Relaxed structures: P-31m CdAs2O6(10-11) on Fm-3m K2Se(110)

4 cells of CdAs2O6(10-11) on 3 of K2Se(110), with [1-210] along [1-1-2]; the film is strained by +2.8% and −3.5% in the plane and +0.5% along its normal. The learned potential PET-MAD placed the film on the substrate, for up to three pairs of terminations. DFT then relaxed up to 6 Å on each side of the interface, with the rest of the substrate held and the rest of the film rigid, and the same atoms of each slab alone.

The interface (48 As, 24 Cd, 42 K, 144 O and 21 Se atoms), relaxed in r2SCAN+rVV10:
279
Lattice="5.3996 7.6361 0 -10.7991 7.6361 0 0 0 50.4" pbc="T T F"
K -8.104 5.866 7.122
K -2.704 5.866 7.122
K 2.695 5.866 7.122
K -8.104 9.407 7.125
K -2.705 9.407 7.125
K 2.695 9.407 7.125
Se -5.407 7.634 7.263
Se -0.007 7.634 7.263
Se 5.392 7.634 7.263
Se -2.707 3.818 9.72
Se 2.693 3.818 9.72
Se -2.707 11.454 9.72
K -0.004 1.921 9.835
K -5.403 5.715 9.839
K -0.003 5.715 9.839
K -5.404 9.557 9.835
K -0.004 9.557 9.835
K -5.403 13.352 9.839
Se 0 0 12.486
K -2.7 1.909 12.486
K -8.099 5.727 12.486
K -2.7 5.727 12.486
K 2.7 5.727 12.486
Se -5.4 7.636 12.486
Se 0 7.636 12.486
K -8.099 9.545 12.486
K -2.7 9.545 12.486
K 0 1.909 15.186
Se -2.7 3.818 15.186
Se 2.7 3.818 15.186
K -5.4 5.727 15.186
K 0 5.727 15.186
K -5.4 9.545 15.186
K 0 9.545 15.186
Se -2.7 11.454 15.186
K -5.4 13.363 15.186
Se 0 0 17.886
K -2.7 1.909 17.886
K -8.099 5.727 17.886
K -2.7 5.727 17.886
K 2.7 5.727 17.886
Se -5.4 7.636 17.886
Se 0 7.636 17.886
K -8.099 9.545 17.886
K -2.7 9.545 17.886
K -5.402 5.525 20.404
Se -2.693 3.876 20.545
K 0.027 5.706 20.508
K 0.108 9.525 20.499
K -0.018 2.099 20.565
K -5.525 9.531 20.61
Se -2.767 11.358 20.558
Se -8.045 11.455 20.551
K -5.412 13.442 20.725
K -2.835 8.932 22.874
Se 0.076 7.658 23.092
Se -0.599 0.649 23.2
K 2.582 5.744 23.224
Se -5.053 6.797 23.243
K -1.992 5.465 23.612
K 1.918 10.086 23.599
K -2.172 12.194 23.576
K -8.192 8.28 23.77
O -5.353 4.28 25.134
O -3.819 10.346 25.095
O 4.236 6.063 25.175
O 1.54 2.381 25.289
O 0.003 4.545 25.297
O -2.508 8.093 25.315
O -7.067 6.447 25.375
O 2.593 8.361 25.373
As 4.227 7.868 25.524
As -5.378 6.08 25.561
Cd 0.564 7.543 25.817
O -3.314 5.697 25.92
O -9.947 7.596 25.936
As 1.466 4.022 26.017
O -0.701 9.655 25.97
As -2.513 9.77 26.036
O -7.429 11.47 25.997
Cd -5.847 9.643 26.382
O -0.691 1.748 26.49
Cd -1.819 3.685 26.509
O -4.835 7.575 26.472
Cd -3.355 13.346 26.507
O 1.943 5.646 26.56
O -2.123 11.397 26.703
As 3.795 5.432 26.788
As -3.015 7.195 26.784
As -9.711 9.105 26.804
As -0.263 11.24 26.806
O -3.93 3.062 27.151
O -1.242 6.853 27.207
O -7.932 8.78 27.227
O -5.277 12.466 27.178
O -5.568 5.307 27.301
O 3.977 7.112 27.306
O 1.091 3.246 27.529
O -3.005 8.998 27.513
O 1.116 8.368 28.395
O -1.52 4.555 28.454
O -8.237 6.453 28.474
O -3.212 6.669 28.524
O -9.919 8.561 28.534
O -5.593 10.273 28.451
O -0.466 10.607 28.532
O -7.23 12.468 28.534
As -1.448 6.295 28.938
As 1.245 10.079 28.899
As -5.511 12.01 28.947
As -8.175 8.193 28.95
O -2.333 2.25 29.166
O 0.35 6.066 29.218
O -6.371 7.97 29.226
O -3.699 11.791 29.219
Cd 4.295 7.898 29.424
Cd 1.656 4.113 29.546
Cd -5.134 5.968 29.468
Cd -2.374 9.838 29.535
O -3.823 4.021 29.74
O -5.179 13.588 29.74
O -1.149 7.86 29.766
O -7.876 9.762 29.779
As -2.029 3.813 30.048
As 0.681 7.643 30.021
As -6.067 9.537 30.056
As -3.375 13.362 30.052
O -0.296 3.324 30.424
O -7.041 5.23 30.429
O 2.409 7.144 30.416
O -4.336 9.066 30.431
O -1.919 5.544 30.565
O -8.669 7.453 30.565
O 0.781 9.362 30.565
O -5.969 11.271 30.565
O -0.611 1.018 31.617
O 2.088 4.836 31.617
O -4.661 6.745 31.617
O -1.961 10.563 31.617
O -2.251 3.216 31.755
O 0.449 7.034 31.755
O -6.301 8.943 31.755
O -3.601 12.761 31.755
As -0.512 2.749 32.142
As 2.187 6.567 32.142
As -4.562 8.476 32.142
As -1.862 12.295 32.142
O 1.298 2.523 32.412
O -5.452 4.432 32.412
O 3.997 6.341 32.412
O -2.752 8.25 32.412
Cd -1.472 6.287 32.69
Cd -8.221 8.195 32.69
Cd 1.228 10.104 32.69
Cd -5.521 12.014 32.69
O -0.19 4.323 32.965
O -6.94 6.232 32.965
O 2.51 8.142 32.965
O -4.24 10.05 32.965
As 1.619 4.099 33.237
As -5.131 6.009 33.237
As 4.318 7.918 33.237
As -2.431 9.827 33.237
O -3.394 5.526 33.615
O -10.144 7.435 33.615
O -0.694 9.344 33.615
O -7.444 11.253 33.615
O -0.973 2.011 33.763
O 1.727 5.829 33.763
O -5.022 7.738 33.763
O -2.323 11.556 33.763
O -3.715 3.212 34.815
O -1.015 7.03 34.815
O -7.764 8.939 34.815
O -5.065 12.757 34.815
O 1.395 3.502 34.953
O -5.355 5.411 34.953
O 4.095 7.32 34.953
O -2.655 9.229 34.953
As -3.616 4.944 35.34
As -0.916 8.762 35.34
As -7.666 10.671 35.34
As -4.966 14.489 35.34
O -1.806 4.717 35.61
O -8.555 6.626 35.61
O 0.894 8.535 35.61
O -5.856 10.444 35.61
Cd -0.525 2.754 35.888
Cd 2.175 6.572 35.888
Cd -4.575 8.481 35.888
Cd -1.875 12.299 35.888
O -3.294 6.518 36.163
O -10.043 8.427 36.163
O -0.594 10.336 36.163
O -7.343 12.245 36.163
As -1.485 6.294 36.435
As -8.234 8.203 36.435
As 1.215 10.112 36.435
As -5.534 12.021 36.435
O -2.448 1.994 36.813
O 0.252 5.812 36.813
O -6.497 7.721 36.813
O -3.798 11.539 36.813
O -4.076 4.206 36.961
O -1.376 8.024 36.961
O -8.126 9.933 36.961
O -5.426 13.751 36.961
O -0.069 3.498 38.013
O -6.818 5.407 38.013
O 2.631 7.316 38.013
O -4.118 9.225 38.013
O -1.708 5.696 38.151
O -8.458 7.605 38.151
O 0.991 9.514 38.151
O -5.758 11.423 38.151
As 0.03 5.224 38.535
As -6.72 7.133 38.535
As 2.73 9.043 38.535
As -4.02 10.951 38.535
O -0.859 1.189 38.816
O 1.84 5.007 38.816
O -4.909 6.916 38.816
O -2.209 10.734 38.816
Cd -3.657 4.939 39.035
Cd -0.957 8.757 39.035
Cd -7.707 10.666 39.035
Cd -5.007 14.484 39.035
O -2.353 2.984 39.354
O 0.347 6.802 39.354
O -6.402 8.711 39.354
O -3.703 12.529 39.354
As -0.547 2.761 39.648
As 2.152 6.579 39.648
As -4.597 8.488 39.648
As -1.897 12.306 39.648
O 1.184 2.342 40.048
O -5.566 4.251 40.048
O 3.884 6.16 40.048
O -2.866 8.069 40.048
O -0.448 4.492 40.155
O -7.197 6.401 40.155
O 2.252 8.31 40.155
O -4.497 10.22 40.155
O -3.143 5.739 41.064
O -9.893 7.648 41.064
O -0.443 9.557 41.064
O -7.193 11.466 41.064
O -0.775 2.185 41.391
O 1.924 6.003 41.391
O -4.825 7.912 41.391
O -2.125 11.73 41.391
As 0.981 1.731 41.774
As 3.681 5.549 41.774
As -3.069 7.458 41.774
As -0.369 11.276 41.774
O -3.934 3.355 41.948
O -1.234 7.173 41.948
O -7.983 9.082 41.948
O -5.284 12.9 41.948
Cd -0.08 5.166 42.287
Cd -6.83 7.075 42.287
Cd 2.62 8.984 42.287
Cd -4.13 10.893 42.287
O 1.411 3.252 42.622
As -3.435 4.95 42.616
O -5.339 5.161 42.622
O 4.11 7.07 42.622
As -0.735 8.768 42.616
O -2.639 8.979 42.622
As -7.485 10.677 42.616
As -4.785 14.495 42.616
O -1.976 4.382 43.25
O -8.726 6.291 43.25
O 0.724 8.2 43.25
O -6.026 10.109 43.25
O 0.598 0.889 43.31
O 3.297 4.707 43.31
O -3.452 6.616 43.31
O -0.752 10.434 43.31

The strained slab of P-31m CdAs2O6(10-11) alone (48 As, 24 Cd and 144 O atoms), relaxed in r2SCAN+rVV10:
216
Lattice="5.3996 7.6361 0 -10.7991 7.6361 0 0 0 32" pbc="T T F"
O 1.428 2.451 6.997
O -5.323 4.355 6.993
O 4.128 6.27 6.995
O -2.622 8.174 6.986
O -0.03 4.695 7.06
O -6.781 6.597 7.056
O 2.67 8.513 7.06
O -4.082 10.414 7.055
As 1.421 4.114 7.688
O -3.427 5.816 7.668
As -5.329 6.018 7.685
O -10.175 7.716 7.672
As 4.122 7.932 7.689
O -0.729 9.634 7.667
As -2.631 9.834 7.686
O -7.476 11.536 7.673
Cd -1.93 3.903 8.006
Cd 0.769 7.72 8.007
Cd -5.98 9.623 8.005
Cd -3.279 13.44 8.007
O -0.781 1.884 8.373
O 1.919 5.701 8.373
O -4.83 7.603 8.37
O -2.128 11.419 8.371
As 1.054 1.597 8.524
As 3.755 5.418 8.523
As -2.994 7.331 8.521
As -0.293 11.145 8.526
O -3.937 3.048 8.893
O -1.242 6.865 8.893
O -7.989 8.772 8.892
O -5.29 12.59 8.892
O 1.127 3.318 9.234
O -5.621 5.23 9.235
O 3.826 7.138 9.235
O -2.924 9.05 9.238
O -1.549 4.56 10.135
O -8.296 6.467 10.134
O 1.152 8.376 10.136
O -5.598 10.283 10.133
O -3.183 6.719 10.247
O -7.237 12.442 10.249
O -9.936 8.626 10.252
O -0.488 10.533 10.252
As -1.456 6.294 10.641
As -8.206 8.201 10.639
As 1.242 10.11 10.639
As -5.508 12.018 10.639
O -2.354 2.255 10.919
O 0.348 6.073 10.92
O -6.402 7.981 10.916
O -3.705 11.8 10.919
Cd 1.651 4.117 11.261
Cd -5.096 6.027 11.26
Cd 4.351 7.934 11.261
Cd -2.399 9.845 11.262
O -3.837 4.043 11.469
O -1.137 7.864 11.47
O -7.887 9.771 11.468
O -5.185 13.587 11.468
As -2.033 3.825 11.749
As 0.666 7.643 11.75
As -6.083 9.551 11.749
As -3.381 13.369 11.749
O -0.305 3.324 12.132
O -7.05 5.235 12.133
O 2.395 7.141 12.131
O -4.354 9.053 12.133
O -1.925 5.551 12.276
O -8.674 7.46 12.276
O 0.775 9.369 12.276
O -5.974 11.278 12.276
O -0.617 1.025 13.328
O 2.083 4.843 13.328
O -4.667 6.752 13.328
O -1.967 10.57 13.328
O -2.257 3.224 13.466
O 0.443 7.042 13.466
O -6.306 8.95 13.466
O -3.607 12.769 13.466
As -0.518 2.756 13.853
As 2.182 6.575 13.853
As -4.568 8.484 13.853
As -1.868 12.302 13.853
O 1.292 2.53 14.124
O -5.458 4.439 14.124
O 3.992 6.348 14.124
O -2.758 8.257 14.124
Cd -1.477 6.294 14.401
Cd -8.227 8.203 14.401
Cd 1.223 10.112 14.401
Cd -5.527 12.021 14.401
O -0.196 4.33 14.677
O -6.945 6.24 14.677
O 2.504 8.149 14.677
O -4.246 10.058 14.677
As 1.613 4.107 14.948
As -5.136 6.016 14.948
As 4.313 7.925 14.948
As -2.437 9.834 14.948
O -3.4 5.533 15.326
O -10.149 7.442 15.326
O -0.7 9.351 15.326
O -7.45 11.26 15.326
O -0.979 2.018 15.474
O 1.721 5.836 15.474
O -5.028 7.745 15.474
O -2.328 11.563 15.474
O -3.72 3.219 16.526
O -1.021 7.037 16.526
O -7.77 8.947 16.526
O -5.07 12.764 16.526
O 1.389 3.509 16.665
O -5.36 5.418 16.665
O 4.089 7.327 16.665
O -2.66 9.236 16.665
As -3.622 4.951 17.051
As -0.922 8.769 17.051
As -7.671 10.678 17.051
As -4.971 14.496 17.051
O -1.812 4.724 17.322
O -8.561 6.634 17.322
O 0.888 8.543 17.322
O -5.861 10.451 17.322
Cd -0.531 2.761 17.599
Cd 2.169 6.579 17.599
Cd -4.581 8.488 17.599
Cd -1.881 12.306 17.599
O -3.299 6.525 17.875
O -10.049 8.434 17.875
O -0.599 10.343 17.875
O -7.349 12.252 17.875
As -1.49 6.301 18.146
As -8.24 8.21 18.146
As 1.209 10.119 18.146
As -5.54 12.028 18.146
O -2.454 2.001 18.524
O 0.246 5.819 18.524
O -6.503 7.728 18.524
O -3.803 11.546 18.524
O -4.082 4.213 18.672
O -1.382 8.031 18.672
O -8.132 9.94 18.672
O -5.432 13.758 18.672
O -0.074 3.505 19.724
O -6.824 5.414 19.724
O 2.625 7.323 19.724
O -4.124 9.232 19.724
O -1.714 5.703 19.863
O -8.464 7.612 19.863
O 0.986 9.521 19.863
O -5.764 11.43 19.863
As 0.024 5.231 20.246
As -6.725 7.141 20.246
As 2.724 9.05 20.246
As -4.025 10.959 20.246
O -0.865 1.196 20.528
O 1.835 5.014 20.528
O -4.915 6.923 20.528
O -2.215 10.742 20.528
Cd -3.663 4.946 20.746
Cd -0.963 8.764 20.746
Cd -7.712 10.673 20.746
Cd -5.013 14.491 20.746
O -2.358 2.991 21.065
O 0.341 6.809 21.065
O -6.408 8.718 21.065
O -3.708 12.536 21.065
As -0.553 2.768 21.359
As 2.147 6.586 21.359
As -4.603 8.495 21.359
As -1.903 12.313 21.359
O 1.178 2.349 21.759
O -5.571 4.258 21.759
O 3.878 6.167 21.759
O -2.872 8.076 21.759
O -0.453 4.499 21.867
O -7.203 6.409 21.867
O 2.246 8.318 21.867
O -4.503 10.227 21.867
O -3.149 5.746 22.775
O -9.898 7.655 22.775
O -0.449 9.564 22.775
O -7.199 11.473 22.775
O -0.781 2.192 23.102
O 1.919 6.01 23.102
O -4.831 7.919 23.102
O -2.131 11.737 23.102
As 0.975 1.738 23.485
As 3.675 5.556 23.485
As -3.075 7.465 23.485
As -0.375 11.283 23.485
O -3.939 3.362 23.659
O -1.24 7.18 23.659
O -7.989 9.089 23.659
O -5.289 12.907 23.659
Cd -0.086 5.173 23.998
Cd -6.835 7.082 23.998
Cd 2.614 8.991 23.998
Cd -4.135 10.9 23.998
O 1.405 3.259 24.333
As -3.441 4.957 24.327
O -5.345 5.168 24.333
O 4.105 7.077 24.333
As -0.741 8.775 24.327
O -2.645 8.986 24.333
As -7.49 10.684 24.327
As -4.791 14.502 24.327
O 0.592 0.896 25.021
O -1.982 4.389 24.961
O 3.292 4.714 25.021
O -8.731 6.298 24.961
O -3.458 6.623 25.021
O 0.718 8.207 24.961
O -6.032 10.117 24.961
O -0.758 10.441 25.021
